Relaxed surfaces of LiNaGa2Te4 (I-4)

Miller indices refer to the conventional cell with roughly a = 6.5 Å, c = 11.8 Å. A slab's termination, or an adsorbate's site, needn't be the most stable one. Unless it was free, the lattice is the bulk crystal's, which may come from another functional.

A (102) slab (10 Ga, 5 Li, 5 Na and 20 Te atoms), relaxed in r2SCAN+rVV10 with the first 8 atoms held:
40
Lattice="6.7537 0 0 0 17.488 0 0 0 23.7221" pbc="T T F"
Te 5.141 14.602 11.7
Ga 0 3.528 11.916
Na 0 7.9 11.916
Te 4.816 10.192 11.926
Li 0 12.272 11.916
Ga 0 16.644 11.916
Te 5.314 1.331 12.022
Te 4.989 5.473 12.016
Te 5.333 2.265 6.986
Te 4.412 15.472 7.389
Te 5.206 6.431 7.577
Te 5.089 10.661 7.757
Na 6.595 13.479 7.798
Li 6.32 17.358 8.004
Ga 6.377 4.167 8.126
Ga 6.397 8.556 8.358
Na 3.554 1.63 9.397
Te 1.894 8.404 9.526
Ga 3.458 14.903 9.663
Te 1.531 4.014 9.822
Li 3.421 6.047 9.782
Ga 3.378 10.604 9.754
Te 1.922 12.718 9.869
Te 1.616 16.813 9.897
Te 1.722 3.321 13.916
Ga 3.36 9.59 14.045
Li 3.358 1.047 14.068
Te 1.957 7.433 14.107
Te 1.762 11.726 14.072
Te 1.442 16.317 14.075
Ga 3.514 5.257 14.221
Na 3.567 14.198 14.38
Ga 6.478 11.572 15.575
Li 6.42 7.065 15.723
Ga 6.234 15.96 15.665
Na 6.254 2.608 15.937
Te 5.034 9.526 16.084
Te 4.543 0.089 16.435
Te 4.686 5.127 16.443
Te 5.572 13.664 16.703
